Relaxed structures from a DFT study of an O vacancy near the interface of Hf0.5Zr0.5O2/SiO2 on Si(001)

They can include metastable forms and reference structures, such as a clean host or a free molecule. Learned potentials proposed many of the starting structures, and made any amorphous part.

A periodic cell (H8Hf34O259Si244Zr32, charge +2), relaxed in HSE06:
577
Lattice="10.8885 10.8885 0 -10.8885 10.8885 0 1.0861 -0.355 38.0228" pbc="T T T"
O -2.551 8.102 0.19
O -8.028 13.614 0.16
O 2.871 13.616 0.154
O -2.545 19.001 0.237
Si -1.424 9.27 0.276
Si -6.859 14.744 0.33
Si 4.047 14.739 0.312
Si -1.403 20.154 0.319
Si 2.01 7.057 0.435
Si -6.752 9.413 0.448
Si 4.119 9.38 0.446
Si 1.616 12.618 0.448
Si 2.051 17.96 0.377
Si 1.614 1.716 0.451
Si -3.68 6.976 0.495
Si -3.659 17.862 0.546
Si -1.702 3.564 0.638
Si -3.38 12.676 0.588
Si 7.513 12.676 0.62
Si -1.702 14.454 0.63
Si 0.246 8.162 1.573
Si 2.848 10.941 1.638
Si 0.276 19.028 1.565
Si -8.035 10.947 1.652
Si -2.399 10.904 1.73
Si -5.206 13.671 1.678
Si 5.682 13.672 1.688
Si 3.044 16.356 1.728
Si -2.57 5.389 1.801
Si 3.034 5.46 1.761
Si -5.234 8.198 1.759
Si 5.65 8.194 1.772
Si 8.497 10.903 1.753
Si -2.551 16.268 1.828
Si 0.116 2.761 1.871
Si 0.116 13.655 1.87
Si -1.097 6.797 3.007
Si -9.337 9.533 3.015
Si 1.541 9.542 3.016
Si -6.601 12.274 3.004
Si 4.284 12.267 2.998
Si -1.074 17.679 3.014
Si 1.566 4.155 3.094
Si -6.527 6.805 3.135
Si -3.84 9.572 3.064
Si 7.047 9.57 3.073
Si 1.573 15.055 3.077
Si -1.086 1.296 3.214
Si -3.948 4.116 3.17
Si 4.359 6.803 3.151
Si -1.091 12.182 3.201
Si -3.948 14.995 3.174
Si -2.524 2.716 4.446
Si -7.955 8.193 4.396
Si -2.47 8.168 4.384
Si 2.925 8.197 4.397
Si -5.242 10.919 4.398
Si 5.645 10.92 4.4
Si -7.947 13.631 4.397
Si -2.524 13.597 4.446
Si 2.941 13.635 4.385
Si -2.462 19.052 4.383
Si -5.229 5.473 4.546
Si 0.219 5.494 4.451
Si -10.611 10.836 4.506
Si 0.271 10.844 4.507
Si 0.235 16.379 4.458
Si -5.226 16.356 4.551
Si -1.145 4.096 5.782
Si 4.267 4.085 5.813
Si -3.818 6.84 5.814
Si 1.58 6.85 5.784
Si -6.587 9.546 5.77
Si -1.136 9.502 5.801
Si 4.299 9.548 5.769
Si -9.267 12.26 5.799
Si -3.89 12.256 5.788
Si 1.62 12.268 5.794
Si 6.998 12.259 5.786
Si -1.14 14.982 5.779
Si 4.267 14.975 5.806
Si -3.811 17.725 5.812
Si 1.59 17.74 5.788
Si -1.132 20.389 5.801
Si 0.227 2.732 7.134
Si 2.926 5.48 7.136
Si -5.213 8.197 7.144
Si 5.679 8.196 7.138
Si -2.508 10.892 7.116
Si 8.383 10.894 7.112
Si -5.236 13.62 7.145
Si 0.229 13.623 7.136
Si 5.652 13.624 7.141
Si 2.931 16.369 7.139
Si -2.483 5.454 7.17
Si 0.222 8.164 7.168
Si -7.921 10.907 7.167
Si 2.967 10.914 7.162
Si -2.476 16.341 7.17
Si 0.227 19.053 7.169
Si -1.158 1.369 8.477
Si -3.878 4.089 8.498
Si 1.576 4.121 8.483
Si -6.577 6.817 8.497
Si -1.129 6.814 8.535
Si 4.312 6.817 8.489
Si -9.3 9.533 8.505
Si 1.588 9.535 8.496
Si -3.844 9.554 8.498
Si 7.049 9.554 8.494
Si -6.558 12.268 8.525
Si -1.156 12.258 8.475
Si 4.332 12.273 8.522
Si -3.874 14.976 8.496
Si 1.579 15.014 8.485
Si -1.123 17.703 8.535
Si 2.968 2.792 9.827
Si 0.185 10.874 9.821
Si 11.071 10.874 9.827
Si 2.973 13.686 9.826
Si 0.228 5.448 9.876
Si -5.223 5.454 9.865
Si 5.667 5.455 9.857
Si -7.919 8.187 9.866
Si -2.508 8.186 9.87
Si 2.971 8.189 9.854
Si 8.388 8.188 9.871
Si -5.176 10.914 9.868
Si 5.719 10.917 9.86
Si -2.526 13.606 9.852
Si 8.358 13.604 9.852
Si 0.233 16.342 9.88
Si 1.582 12.278 11.049
Si 1.576 1.391 11.06
Si -1.194 4.102 11.182
Si -3.883 6.83 11.215
Si 1.601 6.827 11.207
Si 7.012 6.827 11.209
Si -6.508 9.536 11.202
Si 4.388 9.535 11.186
Si -1.187 14.992 11.181
Si 1.603 17.715 11.223
Si 4.332 4.11 11.256
Si -1.169 9.545 11.252
Si 9.721 9.546 11.264
Si -3.847 12.253 11.28
Si 7.041 12.251 11.284
Si 4.331 15 11.268
Si 0.174 2.663 12.408
Si -7.894 10.994 12.38
Si 3.003 10.991 12.362
Si 0.188 13.554 12.398
Si -2.526 5.489 12.566
Si 2.982 5.518 12.586
Si -5.184 8.179 12.645
Si 0.23 8.179 12.561
Si 5.712 8.181 12.63
Si -5.193 13.632 12.644
Si -2.52 16.377 12.567
Si 2.984 16.408 12.608
Si 0.236 19.072 12.577
Si -2.544 10.853 12.683
Si 8.342 10.855 12.698
Si 5.69 13.623 12.65
Si 1.527 4.055 13.67
Si -9.191 9.623 13.711
Si 1.701 9.617 13.677
Si 1.538 14.928 13.685
Si -1.142 6.84 13.942
Si -6.593 12.225 13.916
Si -1.085 12.228 13.885
Si 4.291 12.204 13.918
Si 9.794 12.229 13.914
Si -1.139 17.726 13.948
Si -3.856 4.139 13.994
Si 4.284 6.903 14.028
Si -3.845 15.025 13.997
Si -6.613 6.911 14.063
Si -3.861 9.492 14.153
Si 7.023 9.484 14.161
Si 2.619 2.541 15.026
Si 2.619 13.399 15.042
Si 0.584 0.204 15.116
Si 0.058 5.187 15.053
Si 3.291 8.756 15.147
Si 0.578 11.076 15.083
Si 0.065 16.069 15.051
Si -2.158 2.994 15.167
Si -7.572 8.797 15.177
Si -5.768 10.426 15.211
Si 5.097 10.395 15.216
Si -2.139 13.868 15.156
Si -5.001 5.751 15.324
Si 5.895 5.762 15.305
Si -2.639 7.861 15.489
Si 8.259 7.861 15.501
O 1.579 1.411 15.593
O 1.572 12.268 15.605
O -1.035 4.094 15.667
O -1.026 14.974 15.667
O -3.815 6.775 15.769
O 7.079 6.776 15.787
H 0.858 16.682 16.139
H 0.843 5.793 16.151
O 3.021 3.421 16.342
O 0.265 10.174 16.426
O 3.052 14.258 16.36
O -2.716 13.103 16.486
O 8.127 13.152 16.502
O 0.312 21.123 16.494
O 2.462 8.577 16.587
H -5.506 10.842 16.62
H 5.352 10.811 16.626
O 5.204 5.344 16.725
O -8.346 8.696 16.651
O 5.241 16.211 16.76
O -2.015 8.089 17.014
O -1.993 18.994 17.022
Si 1.254 9.313 17.39
Si 1.303 20.258 17.456
Si 2.587 3.427 17.89
Si 2.596 14.308 17.902
O -0.856 5.922 18.033
Si -2.993 13.58 17.995
Si 7.898 13.584 18.033
O -4.42 14.342 18.004
O -0.849 16.814 17.981
O 1.085 4.034 18.11
O 6.48 14.356 18.127
O 1.082 14.912 18.06
Si -5.552 15.485 18.129
O 0.406 19.109 18.145
Si -1.091 7.509 18.217
O 0.344 8.239 18.181
Si 5.349 15.508 18.191
Si -1.036 18.403 18.199
O -8.239 12.802 18.417
O -1.643 3.483 18.506
O 1.93 10.273 18.491
O 2.625 12.813 18.479
O -1.66 14.385 18.482
O 3.832 4.199 18.613
O -8.999 10.297 18.64
O 3.832 15.09 18.631
Si -0.379 15.395 18.603
Si -0.381 4.505 18.655
O -3.247 12.336 18.967
O 7.688 12.294 18.954
O 5.939 5.523 19.327
Si 1.997 11.628 19.338
O -4.961 5.584 19.378
Si -8.832 11.698 19.4
O -1.759 7.737 19.716
O -1.634 18.632 19.726
O 0.498 12.125 19.786
O 0.603 1.393 19.893
O -4.13 10.031 19.886
O 6.837 10.052 19.998
Si -3.309 11.382 20.245
O -0.187 15.612 20.194
O -0.212 4.707 20.254
Si 7.693 11.409 20.285
O -1.746 11.066 20.615
O 9.274 11.098 20.599
O 2.856 11.368 20.662
O -7.898 11.525 20.7
Si -4.612 5.193 20.91
O -6.808 8.167 20.903
Si -4.596 16.041 20.856
Si -0.444 11.882 21.048
Si -0.354 1.043 21.122
Hf -4.944 8.738 21.101
O -3.143 4.598 21.232
Hf 6.083 8.714 21.203
O -3.119 15.511 21.225
Si -1.67 7.957 21.316
Si -1.55 18.831 21.328
O -5.678 14.98 21.477
O 5.169 15.016 21.463
O 3.109 16.654 21.451
O 6.184 6.599 21.585
O -3.911 12.043 21.59
O 7.182 12.151 21.619
O 3.274 5.811 21.721
O -4.708 6.625 21.696
Zr -1.218 4.44 21.846
O -0.607 8.987 21.838
Zr -1.17 15.31 21.791
O -0.844 13.243 21.905
Si 3.164 18.209 21.92
O -0.587 19.909 21.937
O -0.833 2.352 22.042
O 4.198 8.322 21.969
O 7.875 8.326 21.972
O -3.092 8.409 22.019
Si 3.701 15.286 22.046
O 1.704 18.813 22.045
O 2.648 14.079 22.07
O 2.733 3.217 22.19
Si 3.83 4.382 22.236
O -1.484 6.564 22.203
O 1.617 7.806 22.157
O -1.394 17.429 22.2
O 0.552 0.365 22.311
O 0.406 11.222 22.291
Si 3.063 7.245 22.408
Hf 2.834 11.955 22.524
O -5.407 9.964 22.578
Hf -7.971 11.971 22.598
O 5.911 9.971 22.674
O 4.656 12.312 22.979
O 0.341 15.645 23.135
O 0.362 4.732 23.205
Zr 0.756 9.283 23.194
Zr 0.881 20.172 23.204
Zr -3.326 17.433 23.304
Zr -3.343 6.665 23.408
O 2.703 10.053 23.42
Hf 6.468 11.826 23.428
O -8.073 10.12 23.455
Hf -4.342 11.7 23.486
O 3.801 18.256 23.473
O -6.243 12.521 23.627
O 3.709 15.531 23.716
O 1.524 12.765 23.849
O 1.624 1.855 23.934
O 3.831 4.556 23.905
O -4.513 5.091 23.922
O -4.47 15.849 23.899
O -2.082 4.876 23.977
Hf -0.492 12.465 23.971
O -2.538 12.861 23.983
O -2.074 15.717 23.963
Hf -0.444 1.602 24.078
O 3.364 7.215 24.072
Zr 4.565 9.178 24.058
O 5.897 7.564 24.189
Hf 1.794 14.721 24.176
Hf 1.846 3.842 24.282
Zr -6.237 9.233 24.334
O 8.362 12.842 24.252
O -4.896 7.558 24.631
Zr -0.516 16.949 24.631
Zr -0.423 6.032 24.674
O 0.582 7.867 24.69
O 0.581 18.774 24.684
O -4.243 10.143 24.791
O -0.322 10.661 24.801
O 10.69 10.678 24.815
O -2.227 18.269 24.793
O -2.14 7.342 24.906
Hf 4.77 16.851 24.866
O 5.992 13.162 25.037
Hf 5.029 5.906 25.083
O 6.079 10.419 25.055
Zr -3.403 14.483 25.073
Zr 7.45 14.582 25.053
O 0.009 13.973 25.298
O 0.101 3.083 25.393
O 1.432 5.552 25.418
O 1.326 16.405 25.365
O 3.551 11.68 25.501
O -4.41 12.609 25.467
O -6.478 10.857 25.632
Zr -6.413 13.097 25.794
O -7.546 8.641 25.875
Hf 2.163 7.397 26.014
O 3.655 8.901 25.962
O 2.641 14.142 25.987
O -5.363 14.878 26.041
O 2.682 3.085 26.08
O 5.658 15.465 26.198
Hf 1.879 18.166 26.212
Zr 4.429 13.267 26.282
O 6.704 6.236 26.401
O 3.594 17.041 26.525
O 3.774 6.188 26.622
O 8.641 9.672 26.567
O -0.981 16.981 26.604
O -0.879 5.995 26.668
Hf 8.354 7.507 26.832
Zr -4.393 10.782 26.752
O 1.646 0.689 26.93
Hf -2.234 7.608 26.921
O -2.365 9.657 26.879
Hf 10.533 10.397 26.864
Hf -0.436 10.508 26.884
Zr 6.78 10.481 26.899
O -2.953 3.767 26.983
O 1.199 9.13 26.963
Zr 3.004 10.518 26.982
O -2.92 14.637 26.967
O 1.378 11.692 27.076
O -1.007 12.393 27.114
O 1.227 19.959 27.133
O -0.869 1.422 27.153
Zr -7.777 10.255 27.156
Hf 0.842 13.626 27.174
Hf 0.973 2.612 27.289
O 4.858 11.55 27.553
O -6.181 12.092 27.556
O 6.54 8.727 27.721
O -5.399 9.3 27.728
O -3.724 6.715 27.838
O 1.741 6.798 28.016
Zr -4.365 15.824 27.985
O 7.325 11.986 28.139
O -3.638 12.076 28.138
Zr 6.426 15.645 28.064
O -0.556 3.847 28.208
O 4.968 14.124 28.233
O 1.604 17.556 28.186
O -0.959 18.822 28.191
O -0.494 14.813 28.256
O -0.849 7.688 28.351
Hf 8.877 13.375 28.446
O 2.294 14.429 28.421
O 1.892 4.105 28.486
Hf -2.071 13.395 28.488
Zr 3.129 16.242 28.509
O 4.784 3.903 28.594
Zr 3.499 5.494 28.629
Hf 0.038 5.749 28.578
O -2.786 17.014 28.578
Hf -0.845 16.766 28.85
O 5.278 6.478 28.968
O 2.817 9.626 28.985
O -0.333 10.276 28.967
O 10.605 10.365 28.971
O 5.005 16.96 28.991
Zr 0.884 8.595 29.126
O -8.089 9.725 29.108
Hf -5.16 8 29.247
Zr 0.731 19.447 29.199
O 0.946 1.905 29.428
Zr 5.67 12.515 29.384
Zr -5.271 12.804 29.364
O 7.278 14.345 29.481
O -3.63 14.378 29.486
Hf 5.831 8.329 29.604
O 0.803 12.742 29.579
O 5.474 10.452 29.89
O 3.728 12.303 29.968
O -7.222 12.525 29.954
O -5.303 10.941 30.099
O 0.5 6.891 30.242
Hf 2.333 3.063 30.325
O -3.545 8.216 30.263
O 9.221 12.722 30.316
O 0.121 17.851 30.301
O -1.738 12.724 30.357
Hf 2.316 13.735 30.378
O 2.775 15.888 30.395
O 2.946 5.159 30.493
O 7.446 8.156 30.566
Hf 3.566 10.317 30.674
Hf -7.092 10.501 30.663
Zr -0.091 11.361 30.722
Zr 10.901 11.402 30.722
O -6.328 8.501 30.808
O -1.287 15.513 30.833
O -1.316 4.573 30.891
O 4.421 8.461 31.043
O 0.942 9.408 31.014
O 0.739 20.276 31.072
O 5.858 13.355 31.341
O -5.071 13.585 31.383
Zr 7.974 14.136 31.517
Zr -2.988 14.169 31.547
O 1.967 0.852 31.704
O 1.988 11.752 31.724
O 1.065 3.714 31.793
Si -3.16 8.431 31.826
O 1.075 14.53 31.845
O -1.671 7.911 32.049
Si -0.315 4.495 32.126
O -3.802 4.931 32.123
Si 7.746 8.418 32.132
O 3.552 14.274 32.132
Si -0.291 15.365 32.089
O 3.458 3.412 32.206
O -3.756 15.906 32.213
Hf 0.301 7.853 32.251
O -3.387 9.959 32.282
O 2.444 18.096 32.264
Hf 0.263 18.736 32.327
O 2.421 7.239 32.438
O 7.535 9.986 32.419
O 9.914 11.107 32.436
O -1.71 18.72 32.442
O -1.027 11.068 32.454
Zr 2.51 5.218 32.63
Si 4.861 13.486 32.629
Si -6.079 13.558 32.649
Zr 2.536 16.062 32.565
O -4.31 7.593 32.706
O -7.578 9.86 32.717
O -3.145 12.606 32.718
O 0.374 16.681 32.737
O 0.323 5.827 32.768
O 3.23 9.85 32.818
O 7.811 12.624 32.755
O 6.512 7.652 32.95
O -6.617 12.039 32.932
Hf -6.776 7.948 32.952
Si -2.542 11.142 33.016
O 4.276 12.016 33.016
O 4.788 16.863 32.99
Si -4.452 5.973 33.137
O 4.769 5.982 33.106
Hf 4.092 7.966 33.146
Si 8.435 11.179 33.072
Si -8.115 11.367 33.083
Si 2.77 11.377 33.127
O -1.095 3.574 33.236
O -1.139 14.483 33.186
Si 6.415 5.984 33.259
O 0.271 8.73 34.014
O -5.477 14.243 33.99
O 5.446 14.214 33.957
O 0.337 19.639 34.076
O 1.972 0.749 34.417
O 1.937 11.667 34.434
O -3.654 5.875 34.547
O 2.501 16.148 34.495
O 2.453 5.248 34.565
O -2.755 10.933 34.621
O 8.258 10.975 34.678
O -3.663 16.756 34.657
Si -0.901 14.303 34.85
O 3.484 18.549 34.811
Si -0.888 3.426 34.897
O 3.442 7.649 34.98
O 0.636 2.847 35.204
O 0.633 13.769 35.175
O -1.616 7.468 35.315
O -2.084 13.342 35.329
O 3.48 2.536 35.437
O -1.246 4.91 35.416
O 3.488 13.443 35.423
O 8.797 13.395 35.407
O -1.249 15.768 35.413
O -1.555 18.33 35.387
Si -0.139 8.166 35.465
Si -5.79 13.708 35.517
Si 5.116 13.696 35.491
Si 2.532 17.41 35.517
Si -0.083 19.045 35.512
Si 1.971 1.917 35.567
Si -2.39 6.072 35.57
Si 2.451 6.498 35.599
O -4.705 12.488 35.642
O 6.199 12.468 35.627
Si 1.967 12.845 35.565
Si -2.361 16.947 35.624
Si -3.106 12.119 35.668
Si 7.806 12.14 35.708
O 0.945 7.028 35.825
O 1.028 17.915 35.823
O -0.09 9.247 36.697
O -5.464 14.719 36.745
O 5.451 14.699 36.725
O -0.044 20.119 36.744
O 1.9 1.217 37.018
O 1.89 12.153 37.018
O 2.98 16.842 36.963
O 2.85 5.916 37.05
O -3.038 6.03 37.051
O -2.99 16.89 37.11
H 5.843 9.585 37.247
O -2.738 11.671 37.16
O 8.135 11.673 37.2
H -0.144 3.617 37.322
H -5.017 9.637 37.264
H -0.144 14.52 37.319
O -6.758 7.94 37.983
O 4.118 7.892 38.006
